Relaxed structures from a DFT study of RuCp2 adsorbed on Al-terminated RuAl(100) precovered with 22.3 Ru per nm²

They can include metastable forms and reference structures, such as a clean host or a free molecule. Learned potentials proposed many of the starting structures, and made any amorphous part.

A slab (Al72Ru90, net moment 16.9 μB), relaxed in rev-vdW-DF2 with the first 72 atoms held:
162
Lattice="12.6974 0 0 0 12.6974 0 0 0 25" pbc="T T F"
Al 0 0 6
Al 4.233 0 6
Al 8.465 0 6
Al 2.116 2.116 6
Al 6.349 2.116 6
Al 10.581 2.116 6
Al 0 4.233 6
Al 4.233 4.233 6
Al 8.465 4.233 6
Al 2.116 6.349 6
Al 6.349 6.349 6
Al 10.581 6.349 6
Al 0 8.465 6
Al 4.233 8.465 6
Al 8.465 8.465 6
Al 2.116 10.581 6
Al 6.349 10.581 6
Al 10.581 10.581 6
Ru 2.116 0 7.496
Ru 6.349 0 7.496
Ru 10.581 0 7.496
Ru 0 2.116 7.496
Ru 4.233 2.116 7.496
Ru 8.465 2.116 7.496
Ru 2.116 4.233 7.496
Ru 6.349 4.233 7.496
Ru 10.581 4.233 7.496
Ru 0 6.349 7.496
Ru 4.233 6.349 7.496
Ru 8.465 6.349 7.496
Ru 2.116 8.465 7.496
Ru 6.349 8.465 7.496
Ru 10.581 8.465 7.496
Ru 0 10.581 7.496
Ru 4.233 10.581 7.496
Ru 8.465 10.581 7.496
Al 0 0 8.993
Al 4.233 0 8.993
Al 8.465 0 8.993
Al 2.116 2.116 8.993
Al 6.349 2.116 8.993
Al 10.581 2.116 8.993
Al 0 4.233 8.993
Al 4.233 4.233 8.993
Al 8.465 4.233 8.993
Al 2.116 6.349 8.993
Al 6.349 6.349 8.993
Al 10.581 6.349 8.993
Al 0 8.465 8.993
Al 4.233 8.465 8.993
Al 8.465 8.465 8.993
Al 2.116 10.581 8.993
Al 6.349 10.581 8.993
Al 10.581 10.581 8.993
Ru 2.116 0 10.489
Ru 6.349 0 10.489
Ru 10.581 0 10.489
Ru 0 2.116 10.489
Ru 4.233 2.116 10.489
Ru 8.465 2.116 10.489
Ru 2.116 4.233 10.489
Ru 6.349 4.233 10.489
Ru 10.581 4.233 10.489
Ru 0 6.349 10.489
Ru 4.233 6.349 10.489
Ru 8.465 6.349 10.489
Ru 2.116 8.465 10.489
Ru 6.349 8.465 10.489
Ru 10.581 8.465 10.489
Ru 0 10.581 10.489
Ru 4.233 10.581 10.489
Ru 8.465 10.581 10.489
Al 0 0 11.961
Al 4.233 0 11.961
Al 8.465 0 11.961
Al 2.117 2.117 11.961
Al 6.349 2.116 11.961
Al 10.581 2.117 11.961
Al 0 4.233 11.961
Al 4.233 4.233 11.961
Al 8.465 4.233 11.961
Al 2.117 6.349 11.961
Al 6.349 6.349 11.961
Al 10.582 6.349 11.961
Al 0 8.465 11.961
Al 4.233 8.465 11.961
Al 8.465 8.465 11.961
Al 2.117 10.581 11.961
Al 6.349 10.582 11.961
Al 10.582 10.581 11.961
Ru 2.117 0.001 13.483
Ru 6.349 0.001 13.483
Ru 10.582 0.001 13.484
Ru 0.001 2.117 13.483
Ru 4.233 2.117 13.483
Ru 8.466 2.117 13.483
Ru 2.117 4.233 13.483
Ru 6.35 4.233 13.483
Ru 10.582 4.233 13.483
Ru 0.001 6.349 13.484
Ru 4.233 6.349 13.483
Ru 8.466 6.349 13.483
Ru 2.117 8.466 13.483
Ru 6.349 8.466 13.483
Ru 10.582 8.466 13.483
Ru 0.001 10.582 13.484
Ru 4.233 10.582 13.483
Ru 8.466 10.582 13.483
Al 0.001 0.001 14.9
Al 4.233 0.001 14.9
Al 8.466 0.001 14.9
Al 2.117 2.117 14.9
Al 6.35 2.117 14.9
Al 10.582 2.117 14.899
Al 0.001 4.234 14.9
Al 4.233 4.233 14.899
Al 8.466 4.234 14.901
Al 2.117 6.35 14.9
Al 6.35 6.35 14.9
Al 10.582 6.35 14.9
Al 0.001 8.466 14.9
Al 4.233 8.466 14.901
Al 8.466 8.466 14.899
Al 2.117 10.582 14.9
Al 6.35 10.582 14.9
Al 10.582 10.582 14.901
Ru 2.116 0 16.547
Ru 6.348 0 16.548
Ru 10.582 0 16.547
Ru -0.001 2.116 16.547
Ru 4.232 2.116 16.547
Ru 8.465 2.116 16.547
Ru 2.117 4.232 16.547
Ru 6.348 4.232 16.547
Ru 10.581 4.232 16.548
Ru 0 6.349 16.547
Ru 4.232 6.347 16.547
Ru 8.465 6.349 16.547
Ru 2.116 8.465 16.547
Ru 6.349 8.465 16.547
Ru 10.58 8.464 16.547
Ru 0.001 10.581 16.548
Ru 4.232 10.582 16.548
Ru 8.464 10.58 16.547
Ru 0.001 0.001 18.01
Ru 4.233 0.001 18.01
Ru 8.466 0.001 18.009
Ru 2.117 2.117 18.009
Ru 6.35 2.117 18.009
Ru 10.582 2.117 18.01
Ru 0.001 4.234 18.009
Ru 4.233 4.233 18.01
Ru 8.466 4.233 18.009
Ru 2.117 6.35 18.009
Ru 6.35 6.349 18.009
Ru 10.582 6.349 18.009
Ru 0.001 8.466 18.009
Ru 4.233 8.466 18.008
Ru 8.466 8.466 18.01
Ru 2.117 10.582 18.01
Ru 6.35 10.582 18.01
Ru 10.582 10.582 18.008

A slab (Al72Ru90, net moment 5 μB), relaxed in rev-vdW-DF2 with the first 72 atoms held:
162
Lattice="12.6974 0 0 0 12.6974 0 0 0 25" pbc="T T F"
Al 0 0 6
Al 4.233 0 6
Al 8.465 0 6
Al 2.116 2.116 6
Al 6.349 2.116 6
Al 10.581 2.116 6
Al 0 4.233 6
Al 4.233 4.233 6
Al 8.465 4.233 6
Al 2.116 6.349 6
Al 6.349 6.349 6
Al 10.581 6.349 6
Al 0 8.465 6
Al 4.233 8.465 6
Al 8.465 8.465 6
Al 2.116 10.581 6
Al 6.349 10.581 6
Al 10.581 10.581 6
Ru 2.116 0 7.496
Ru 6.349 0 7.496
Ru 10.581 0 7.496
Ru 0 2.116 7.496
Ru 4.233 2.116 7.496
Ru 8.465 2.116 7.496
Ru 2.116 4.233 7.496
Ru 6.349 4.233 7.496
Ru 10.581 4.233 7.496
Ru 0 6.349 7.496
Ru 4.233 6.349 7.496
Ru 8.465 6.349 7.496
Ru 2.116 8.465 7.496
Ru 6.349 8.465 7.496
Ru 10.581 8.465 7.496
Ru 0 10.581 7.496
Ru 4.233 10.581 7.496
Ru 8.465 10.581 7.496
Al 0 0 8.993
Al 4.233 0 8.993
Al 8.465 0 8.993
Al 2.116 2.116 8.993
Al 6.349 2.116 8.993
Al 10.581 2.116 8.993
Al 0 4.233 8.993
Al 4.233 4.233 8.993
Al 8.465 4.233 8.993
Al 2.116 6.349 8.993
Al 6.349 6.349 8.993
Al 10.581 6.349 8.993
Al 0 8.465 8.993
Al 4.233 8.465 8.993
Al 8.465 8.465 8.993
Al 2.116 10.581 8.993
Al 6.349 10.581 8.993
Al 10.581 10.581 8.993
Ru 2.116 0 10.489
Ru 6.349 0 10.489
Ru 10.581 0 10.489
Ru 0 2.116 10.489
Ru 4.233 2.116 10.489
Ru 8.465 2.116 10.489
Ru 2.116 4.233 10.489
Ru 6.349 4.233 10.489
Ru 10.581 4.233 10.489
Ru 0 6.349 10.489
Ru 4.233 6.349 10.489
Ru 8.465 6.349 10.489
Ru 2.116 8.465 10.489
Ru 6.349 8.465 10.489
Ru 10.581 8.465 10.489
Ru 0 10.581 10.489
Ru 4.233 10.581 10.489
Ru 8.465 10.581 10.489
Al 0 0 11.985
Al 4.21 0.021 11.95
Al 2.123 2.125 11.966
Al 6.371 2.139 11.951
Al 10.614 2.084 11.967
Al 0.021 4.209 11.951
Al 8.472 4.224 11.967
Al 4.265 4.265 11.968
Al 6.348 6.349 11.986
Al 10.558 6.328 11.951
Al 2.139 6.37 11.951
Al 8.433 8.431 11.967
Al 4.225 8.473 11.966
Al 12.675 8.488 11.95
Al 2.083 10.614 11.967
Al 6.327 10.559 11.95
Al 10.574 10.573 11.967
Al 8.487 12.677 11.95
Ru 6.349 0 13.403
Ru -0.001 6.349 13.402
Ru 2.101 0.04 13.533
Ru 0.04 2.101 13.534
Ru 8.522 2.077 13.467
Ru 4.271 2.173 13.465
Ru 6.388 4.248 13.533
Ru 10.62 4.176 13.465
Ru 2.173 4.272 13.467
Ru 8.449 6.309 13.534
Ru 4.247 6.389 13.534
Ru 6.309 8.45 13.533
Ru 10.524 8.426 13.466
Ru 2.077 8.522 13.464
Ru 8.425 10.524 13.465
Ru 4.175 10.62 13.466
Ru 12.658 10.597 13.534
Ru 10.596 12.658 13.532
Al 4.263 0.076 14.812
Al 6.424 2.086 14.811
Al 0.075 4.264 14.812
Al 10.611 6.272 14.812
Al 2.086 6.425 14.811
Al 12.623 8.435 14.811
Al 6.273 10.611 14.813
Al 8.435 12.62 14.811
Al 2.227 2.227 14.892
Al 8.576 4.122 14.891
Al 4.295 4.295 14.95
Al 8.402 8.402 14.95
Al 4.122 8.575 14.891
Al 10.47 10.472 14.89
Al 2.054 10.644 14.949
Al 0 0.001 15.003
Al 10.645 2.054 14.95
Al 6.348 6.348 15.003
Ru 6.35 -0.001 16.465
Ru 8.445 1.845 16.528
Ru 4.503 2.095 16.53
Ru 10.851 4.254 16.531
Ru 2.095 4.505 16.53
Ru 0 6.351 16.465
Ru 10.6 8.197 16.527
Ru 1.847 8.447 16.529
Ru 8.196 10.6 16.531
Ru 4.252 10.85 16.53
Ru 2.372 0.322 16.625
Ru 0.322 2.373 16.625
Ru 6.671 3.977 16.623
Ru 8.72 6.026 16.625
Ru 3.977 6.671 16.625
Ru 6.027 8.719 16.625
Ru 12.375 10.327 16.623
Ru 10.327 12.374 16.625
Ru 0 0.001 17.505
Ru 6.348 6.347 17.505
Ru 10.763 1.933 17.582
Ru 4.415 4.415 17.582
Ru 8.282 8.281 17.585
Ru 1.933 10.765 17.584
Ru 2.456 2.457 18.009
Ru 8.802 3.891 18.009
Ru 3.892 8.803 18.011
Ru 10.244 10.242 18.012
Ru 4.445 0.175 18.148
Ru 6.529 1.904 18.147
Ru 0.177 4.447 18.148
Ru 10.794 6.176 18.148
Ru 1.904 6.529 18.148
Ru 12.517 8.255 18.146
Ru 6.171 10.793 18.147
Ru 8.254 12.52 18.147

A slab (Al72Ru90, net moment 5.9 μB), relaxed in rev-vdW-DF2 with the first 72 atoms held:
162
Lattice="12.6974 0 0 0 12.6974 0 0 0 25" pbc="T T F"
Al 0 0 6
Al 4.233 0 6
Al 8.465 0 6
Al 2.116 2.116 6
Al 6.349 2.116 6
Al 10.581 2.116 6
Al 0 4.233 6
Al 4.233 4.233 6
Al 8.465 4.233 6
Al 2.116 6.349 6
Al 6.349 6.349 6
Al 10.581 6.349 6
Al 0 8.465 6
Al 4.233 8.465 6
Al 8.465 8.465 6
Al 2.116 10.581 6
Al 6.349 10.581 6
Al 10.581 10.581 6
Ru 2.116 0 7.496
Ru 6.349 0 7.496
Ru 10.581 0 7.496
Ru 0 2.116 7.496
Ru 4.233 2.116 7.496
Ru 8.465 2.116 7.496
Ru 2.116 4.233 7.496
Ru 6.349 4.233 7.496
Ru 10.581 4.233 7.496
Ru 0 6.349 7.496
Ru 4.233 6.349 7.496
Ru 8.465 6.349 7.496
Ru 2.116 8.465 7.496
Ru 6.349 8.465 7.496
Ru 10.581 8.465 7.496
Ru 0 10.581 7.496
Ru 4.233 10.581 7.496
Ru 8.465 10.581 7.496
Al 0 0 8.993
Al 4.233 0 8.993
Al 8.465 0 8.993
Al 2.116 2.116 8.993
Al 6.349 2.116 8.993
Al 10.581 2.116 8.993
Al 0 4.233 8.993
Al 4.233 4.233 8.993
Al 8.465 4.233 8.993
Al 2.116 6.349 8.993
Al 6.349 6.349 8.993
Al 10.581 6.349 8.993
Al 0 8.465 8.993
Al 4.233 8.465 8.993
Al 8.465 8.465 8.993
Al 2.116 10.581 8.993
Al 6.349 10.581 8.993
Al 10.581 10.581 8.993
Ru 2.116 0 10.489
Ru 6.349 0 10.489
Ru 10.581 0 10.489
Ru 0 2.116 10.489
Ru 4.233 2.116 10.489
Ru 8.465 2.116 10.489
Ru 2.116 4.233 10.489
Ru 6.349 4.233 10.489
Ru 10.581 4.233 10.489
Ru 0 6.349 10.489
Ru 4.233 6.349 10.489
Ru 8.465 6.349 10.489
Ru 2.116 8.465 10.489
Ru 6.349 8.465 10.489
Ru 10.581 8.465 10.489
Ru 0 10.581 10.489
Ru 4.233 10.581 10.489
Ru 8.465 10.581 10.489
Al 2.107 6.322 11.95
Al 10.589 6.323 11.949
Al 6.349 6.392 11.937
Al 0 8.419 11.937
Al 4.241 8.492 11.95
Al 8.458 8.491 11.949
Al -0.001 0.003 11.967
Al 4.246 0.005 11.983
Al 8.451 0.006 11.984
Al 2.102 2.112 11.984
Al 6.349 2.115 11.967
Al 10.595 2.111 11.984
Al 0.001 4.189 11.98
Al 4.21 4.23 11.954
Al 8.488 4.23 11.954
Al 2.14 10.584 11.954
Al 6.348 10.626 11.98
Al 10.557 10.584 11.954
Ru 6.349 4.3 13.405
Ru 4.225 6.383 13.438
Ru 8.472 6.383 13.44
Ru 2.123 8.431 13.439
Ru 10.574 8.431 13.44
Ru 0 10.514 13.403
Ru 4.215 2.123 13.505
Ru 8.482 2.124 13.507
Ru 2.099 4.206 13.526
Ru 10.599 4.206 13.524
Ru 0 6.273 13.484
Ru 6.349 8.541 13.482
Ru 4.25 10.608 13.526
Ru 8.448 10.608 13.524
Ru 2.133 12.69 13.504
Ru 10.564 12.69 13.506
Ru 6.349 0.05 13.577
Ru 0 2.067 13.578
Al 6.348 2.289 14.808
Al 4.254 4.307 14.813
Al 8.446 4.306 14.814
Al 6.348 6.449 14.81
Al 0 8.366 14.809
Al 2.095 10.507 14.813
Al 10.601 10.507 14.813
Al 0.001 12.524 14.808
Al 2.116 6.333 14.875
Al 10.582 6.332 14.874
Al 4.234 8.48 14.875
Al 8.463 8.482 14.875
Al 4.204 0.027 14.977
Al 8.493 0.026 14.977
Al 2.144 2.089 14.977
Al 10.553 2.09 14.978
Al 0 4.147 14.994
Al 6.35 10.667 14.993
Ru 6.349 4.48 16.458
Ru 4.263 6.422 16.489
Ru 8.435 6.422 16.489
Ru 2.085 8.391 16.489
Ru 10.612 8.391 16.489
Ru 0 10.333 16.457
Ru 6.349 0.518 16.568
Ru -0.001 1.599 16.569
Ru 4.419 2.471 16.595
Ru 8.278 2.47 16.595
Ru 2.327 4.372 16.616
Ru 10.373 4.372 16.618
Ru 0 6.324 16.588
Ru 6.348 8.489 16.588
Ru 4.024 10.441 16.617
Ru 8.675 10.441 16.617
Ru 1.93 12.344 16.596
Ru 10.768 12.343 16.596
Ru 0.003 3.944 17.53
Ru 6.349 10.871 17.529
Ru 4.158 0.12 17.573
Ru 8.539 0.121 17.573
Ru 2.191 1.997 17.574
Ru 10.505 1.994 17.576
Ru 4.419 4.515 18.14
Ru 8.279 4.514 18.139
Ru 2.209 6.422 18.054
Ru 10.487 6.423 18.055
Ru 6.349 6.458 18.065
Ru 0.001 8.354 18.065
Ru 4.137 8.389 18.055
Ru 8.559 8.39 18.054
Ru 1.931 10.299 18.139
Ru 10.768 10.298 18.14
Ru 6.348 2.644 18.201
Ru 0 12.169 18.202

A slab (Al72C10H10Ru91, net moment 2.4 μB), relaxed in rev-vdW-DF2 with the first 72 atoms held:
183
Lattice="12.6974 0 0 0 12.6974 0 0 0 30" pbc="T T F"
Al 0 0 6
Al 4.233 0 6
Al 8.465 0 6
Al 2.116 2.116 6
Al 6.349 2.116 6
Al 10.581 2.116 6
Al 0 4.233 6
Al 4.233 4.233 6
Al 8.465 4.233 6
Al 2.116 6.349 6
Al 6.349 6.349 6
Al 10.581 6.349 6
Al 0 8.465 6
Al 4.233 8.465 6
Al 8.465 8.465 6
Al 2.116 10.581 6
Al 6.349 10.581 6
Al 10.581 10.581 6
Ru 2.116 0 7.496
Ru 6.349 0 7.496
Ru 10.581 0 7.496
Ru 0 2.116 7.496
Ru 4.233 2.116 7.496
Ru 8.465 2.116 7.496
Ru 2.116 4.233 7.496
Ru 6.349 4.233 7.496
Ru 10.581 4.233 7.496
Ru 0 6.349 7.496
Ru 4.233 6.349 7.496
Ru 8.465 6.349 7.496
Ru 2.116 8.465 7.496
Ru 6.349 8.465 7.496
Ru 10.581 8.465 7.496
Ru 0 10.581 7.496
Ru 4.233 10.581 7.496
Ru 8.465 10.581 7.496
Al 0 0 8.993
Al 4.233 0 8.993
Al 8.465 0 8.993
Al 2.116 2.116 8.993
Al 6.349 2.116 8.993
Al 10.581 2.116 8.993
Al 0 4.233 8.993
Al 4.233 4.233 8.993
Al 8.465 4.233 8.993
Al 2.116 6.349 8.993
Al 6.349 6.349 8.993
Al 10.581 6.349 8.993
Al 0 8.465 8.993
Al 4.233 8.465 8.993
Al 8.465 8.465 8.993
Al 2.116 10.581 8.993
Al 6.349 10.581 8.993
Al 10.581 10.581 8.993
Ru 2.116 0 10.489
Ru 6.349 0 10.489
Ru 10.581 0 10.489
Ru 0 2.116 10.489
Ru 4.233 2.116 10.489
Ru 8.465 2.116 10.489
Ru 2.116 4.233 10.489
Ru 6.349 4.233 10.489
Ru 10.581 4.233 10.489
Ru 0 6.349 10.489
Ru 4.233 6.349 10.489
Ru 8.465 6.349 10.489
Ru 2.116 8.465 10.489
Ru 6.349 8.465 10.489
Ru 10.581 8.465 10.489
Ru 0 10.581 10.489
Ru 4.233 10.581 10.489
Ru 8.465 10.581 10.489
Al 10.558 6.324 11.947
Al 12.677 8.483 11.949
Al 0.011 0.001 11.982
Al 4.217 0.018 11.956
Al 2.131 2.12 11.97
Al 6.371 2.136 11.954
Al 10.619 2.096 11.966
Al 0.015 4.215 11.957
Al 8.468 4.221 11.96
Al 4.258 4.257 11.971
Al 6.337 6.347 11.977
Al 2.126 6.367 11.959
Al 8.421 8.437 11.958
Al 4.216 8.472 11.97
Al 2.099 10.613 11.97
Al 6.33 10.555 11.954
Al 10.584 10.582 11.959
Al 8.494 12.68 11.951
Ru 12.667 6.356 13.423
Ru 10.518 8.429 13.43
Ru 6.365 12.691 13.41
Ru 2.12 0.034 13.539
Ru 0.05 2.101 13.531
Ru 8.532 2.089 13.465
Ru 4.281 2.163 13.483
Ru 6.38 4.246 13.534
Ru 10.603 4.203 13.474
Ru 2.159 4.258 13.471
Ru 8.435 6.311 13.504
Ru 4.237 6.376 13.528
Ru 6.298 8.444 13.529
Ru 2.054 8.521 13.476
Ru 8.443 10.523 13.456
Ru 4.195 10.614 13.483
Ru 12.685 10.596 13.525
Ru 10.614 12.667 13.523
Al 4.297 0.058 14.832
Al 6.457 2.077 14.815
Al 0.047 4.254 14.821
Al 2.065 6.409 14.805
Al 12.557 8.448 14.846
Al 6.325 10.611 14.837
Al 8.449 12.628 14.813
Al 10.664 2.07 14.931
Al 2.234 2.214 14.91
Al 8.55 4.169 14.901
Al 10.544 6.336 14.87
Al 8.4 8.365 14.929
Al 4.093 8.554 14.879
Al 10.524 10.474 14.853
Al 4.273 4.285 14.954
Al 6.338 6.328 15.008
Al 2.081 10.647 14.971
Al 0.035 12.695 15.004
Ru 12.643 6.342 16.418
Ru 8.531 1.903 16.532
Ru 4.581 2.058 16.539
Ru 10.735 4.201 16.479
Ru 2.039 4.496 16.523
Ru 1.817 8.424 16.495
Ru 6.029 8.632 16.497
Ru 8.417 10.444 16.481
Ru 10.411 12.471 16.488
Ru 6.426 12.691 16.491
Ru 2.415 0.285 16.628
Ru 0.29 2.35 16.616
Ru 6.658 3.981 16.625
Ru 3.937 6.629 16.604
Ru 10.401 8.374 16.582
Ru 12.404 10.358 16.62
Ru 4.325 10.831 16.561
Ru 8.62 6.119 16.67
Ru 0.034 12.687 17.541
Ru 4.384 4.374 17.557
Ru 6.261 6.309 17.569
Ru 1.986 10.723 17.584
Ru 10.784 1.938 17.682
Ru 2.488 2.432 17.928
Ru 3.892 8.767 17.931
Ru 8.053 8.363 18.028
Ru 6.434 10.62 18.02
Ru 4.497 0.155 18.146
Ru 6.592 1.945 18.145
Ru 8.73 3.933 18.062
Ru 0.037 4.471 18.109
Ru 10.746 6.164 18.138
Ru 1.796 6.479 18.133
Ru 8.422 12.416 18.079
Ru 12.537 8.227 18.17
Ru 10.357 10.558 18.171
Ru 10.198 8.364 19.297
C 7.196 10.488 19.984
C 8.332 11.466 20.016
C 12.676 5.29 20.078
C 0.932 6.446 20.093
C 11.295 5.86 20.232
C 7.781 9.112 20.174
C 0.1 7.683 20.25
C 9.584 10.679 20.288
H 7.138 8.354 20.633
H 6.315 10.728 20.604
H 8.192 12.369 20.636
H 0.236 4.401 20.68
H 10.536 5.226 20.704
H 1.843 6.36 20.709
C 11.417 7.285 20.671
H 0.565 8.557 20.725
C 9.15 9.319 20.755
H 10.391 11.183 20.833
H 11.091 7.541 21.693
H 9.365 8.995 21.782

A slab (Al72C10H10Ru91, net moment 2.2 μB), relaxed in rev-vdW-DF2 with the first 72 atoms held:
183
Lattice="12.6974 0 0 0 12.6974 0 0 0 30" pbc="T T F"
Al 0 0 6
Al 4.233 0 6
Al 8.465 0 6
Al 2.116 2.116 6
Al 6.349 2.116 6
Al 10.581 2.116 6
Al 0 4.233 6
Al 4.233 4.233 6
Al 8.465 4.233 6
Al 2.116 6.349 6
Al 6.349 6.349 6
Al 10.581 6.349 6
Al 0 8.465 6
Al 4.233 8.465 6
Al 8.465 8.465 6
Al 2.116 10.581 6
Al 6.349 10.581 6
Al 10.581 10.581 6
Ru 2.116 0 7.496
Ru 6.349 0 7.496
Ru 10.581 0 7.496
Ru 0 2.116 7.496
Ru 4.233 2.116 7.496
Ru 8.465 2.116 7.496
Ru 2.116 4.233 7.496
Ru 6.349 4.233 7.496
Ru 10.581 4.233 7.496
Ru 0 6.349 7.496
Ru 4.233 6.349 7.496
Ru 8.465 6.349 7.496
Ru 2.116 8.465 7.496
Ru 6.349 8.465 7.496
Ru 10.581 8.465 7.496
Ru 0 10.581 7.496
Ru 4.233 10.581 7.496
Ru 8.465 10.581 7.496
Al 0 0 8.993
Al 4.233 0 8.993
Al 8.465 0 8.993
Al 2.116 2.116 8.993
Al 6.349 2.116 8.993
Al 10.581 2.116 8.993
Al 0 4.233 8.993
Al 4.233 4.233 8.993
Al 8.465 4.233 8.993
Al 2.116 6.349 8.993
Al 6.349 6.349 8.993
Al 10.581 6.349 8.993
Al 0 8.465 8.993
Al 4.233 8.465 8.993
Al 8.465 8.465 8.993
Al 2.116 10.581 8.993
Al 6.349 10.581 8.993
Al 10.581 10.581 8.993
Ru 2.116 0 10.489
Ru 6.349 0 10.489
Ru 10.581 0 10.489
Ru 0 2.116 10.489
Ru 4.233 2.116 10.489
Ru 8.465 2.116 10.489
Ru 2.116 4.233 10.489
Ru 6.349 4.233 10.489
Ru 10.581 4.233 10.489
Ru 0 6.349 10.489
Ru 4.233 6.349 10.489
Ru 8.465 6.349 10.489
Ru 2.116 8.465 10.489
Ru 6.349 8.465 10.489
Ru 10.581 8.465 10.489
Ru 0 10.581 10.489
Ru 4.233 10.581 10.489
Ru 8.465 10.581 10.489
Al 12.675 8.489 11.945
Al 6.325 10.553 11.946
Al 0.005 0.013 11.984
Al 4.206 0.022 11.954
Al 2.126 2.134 11.974
Al 6.365 2.132 11.956
Al 10.608 2.096 11.972
Al 0.02 4.222 11.96
Al 4.264 4.249 11.974
Al 8.471 4.217 11.971
Al 6.35 6.336 11.983
Al 10.564 6.327 11.954
Al 2.137 6.368 11.95
Al 8.441 8.424 11.962
Al 4.233 8.462 11.96
Al 2.087 10.626 11.96
Al 10.57 10.578 11.958
Al 8.484 12.678 11.951
Ru 0.006 6.375 13.425
Ru 2.084 8.527 13.427
Ru 8.421 10.514 13.45
Ru 6.337 12.683 13.408
Ru 2.109 0.058 13.539
Ru 0.032 2.122 13.53
Ru 8.512 2.071 13.483
Ru 4.269 2.153 13.492
Ru 6.383 4.223 13.543
Ru 10.614 4.193 13.481
Ru 2.176 4.293 13.483
Ru 8.453 6.293 13.529
Ru 4.252 6.36 13.531
Ru 6.316 8.431 13.517
Ru 10.546 8.431 13.458
Ru 4.176 10.612 13.455
Ru 12.658 10.61 13.508
Ru 10.597 12.675 13.525
Al 6.408 2.046 14.836
Al 0.073 4.294 14.824
Al 10.604 6.306 14.832
Al 2.101 6.483 14.837
Al 12.678 8.489 14.841
Al 10.483 10.49 14.849
Al 6.265 10.6 14.814
Al 8.419 12.593 14.8
Al 4.268 0.028 14.861
Al 2.206 2.259 14.889
Al 8.567 4.114 14.914
Al 8.419 8.375 14.921
Al 4.124 8.538 14.855
Al 2.036 10.651 14.92
Al 0.009 0.02 14.994
Al 10.641 2.077 14.955
Al 4.297 4.259 14.986
Al 6.356 6.303 14.998
Ru 12.696 6.426 16.439
Ru 8.407 1.763 16.534
Ru 10.856 4.325 16.542
Ru 2.083 4.579 16.539
Ru 10.565 8.306 16.492
Ru 2.023 8.597 16.54
Ru 6.13 8.614 16.468
Ru 8.258 10.508 16.497
Ru 4.115 10.652 16.526
Ru 6.352 12.616 16.502
Ru 2.349 0.359 16.569
Ru 4.514 1.999 16.601
Ru 0.303 2.437 16.626
Ru 6.646 3.922 16.637
Ru 8.703 6.049 16.631
Ru 4.024 6.646 16.614
Ru 12.39 10.399 16.585
Ru 10.329 12.381 16.583
Ru 12.639 0.087 17.501
Ru 10.72 1.97 17.541
Ru 6.343 6.302 17.542
Ru 4.398 4.365 17.591
Ru 8.296 8.269 17.681
Ru 1.805 10.947 17.726
Ru 8.79 3.849 17.936
Ru 2.455 2.491 17.956
Ru 6.186 10.556 18.05
Ru 10.802 6.305 18.125
Ru 10.276 10.327 18.055
Ru 8.348 12.421 18.129
Ru 6.517 1.847 18.16
Ru 0.139 4.575 18.156
Ru 1.898 6.562 18.16
Ru 12.526 8.336 18.159
Ru 4.225 8.687 18.168
Ru 4.362 12.624 18.181
Ru 2.146 9.288 19.277
C 0.067 5.401 20.141
C 11.51 6.217 20.144
C 5.821 10.345 20.109
C 1.214 6.356 20.178
C 11.902 7.639 20.195
C 0.657 7.724 20.242
C 5.37 11.735 20.156
C 3.936 11.775 20.239
C 4.624 9.473 20.253
H 6.029 12.554 20.45
H 6.783 10.046 20.539
C 3.454 10.372 20.525
H 11.257 8.405 20.628
H 10.643 5.874 20.724
H 3.413 12.622 20.692
H 0.113 4.506 20.779
H 2.115 6.11 20.754
H 4.739 8.552 20.837
H 1.121 8.509 20.911
H 2.986 10.293 21.522
